Relaxed crystal structures

K2GeSi (P23), relaxed in r2SCAN:
{"group": "P23", "cell": {"a": 12.688}, "sites": [["K", "4e", 0.3331, 0.3331, 0.3331], ["K", "4e", 0.835, 0.835, 0.835], ["K", "12j", 0.3361, 0.1408, 0.0669], ["K", "12j", 0.6394, 0.8382, 0.5649], ["Si", "4e", 0.0672, 0.0672, 0.0672], ["Ge", "4e", 0.5714, 0.5714, 0.5714], ["Si", "12j", 0.0616, 0.3169, 0.4273], ["Ge", "12j", 0.82, 0.5658, 0.9221]]}

Cs2GeSi (P23), relaxed in r2SCAN:
{"group": "P23", "cell": {"a": 13.687}, "sites": [["Cs", "4e", 0.3321, 0.3321, 0.3321], ["Cs", "4e", 0.8343, 0.8343, 0.8343], ["Cs", "12j", 0.336, 0.1422, 0.0664], ["Cs", "12j", 0.6404, 0.8383, 0.5648], ["Si", "4e", 0.0623, 0.0623, 0.0623], ["Ge", "4e", 0.5663, 0.5663, 0.5663], ["Si", "12j", 0.0582, 0.3119, 0.4332], ["Ge", "12j", 0.8147, 0.5623, 0.9285]]}

Cs2GeSi (Ibca), relaxed in r2SCAN:
{"group": "Ibca", "cell": {"a": 11.422, "b": 11.523, "c": 18.66}, "sites": [["Cs", "8c", 0.8575, 0, 0.25], ["Cs", "8d", 0.25, 0.391, 0], ["Cs", "16f", 0.3811, 0.1288, 0.8767], ["Si", "16f", 0.0562, 0.161, 0.9205], ["Ge", "16f", 0.0959, 0.309, 0.8265]]}

Cs2GeSi (P-42c), relaxed in r2SCAN:
{"group": "P-42c", "cell": {"a": 13.683, "c": 13.689}, "sites": [["Cs", "8n", 0.8318, 0.3333, 0.0814], ["Cs", "8n", 0.8364, 0.1426, 0.8152], ["Cs", "8n", 0.5657, 0.3387, 0.8911], ["Cs", "8n", 0.6402, 0.0655, 0.0886], ["Ge", "8n", 0.5664, 0.0662, 0.8162], ["Ge", "8n", 0.9287, 0.062, 0.0651], ["Si", "8n", 0.5585, 0.3117, 0.1831], ["Si", "8n", 0.8111, 0.4331, 0.8083]]}

Cs2GeSi (C2/c), relaxed in r2SCAN:
{"group": "C2/c", "cell": {"a": 14.609, "b": 7.408, "c": 13.314, "beta": 116.38}, "sites": [["Cs", "8f", 0.3597, 0.6577, 0.352], ["Cs", "8f", 0.6438, 0.922, 0.4676], ["Ge", "8f", 0.4358, 0.1862, 0.2942], ["Si", "8f", 0.5725, 0.4176, 0.3424]]}
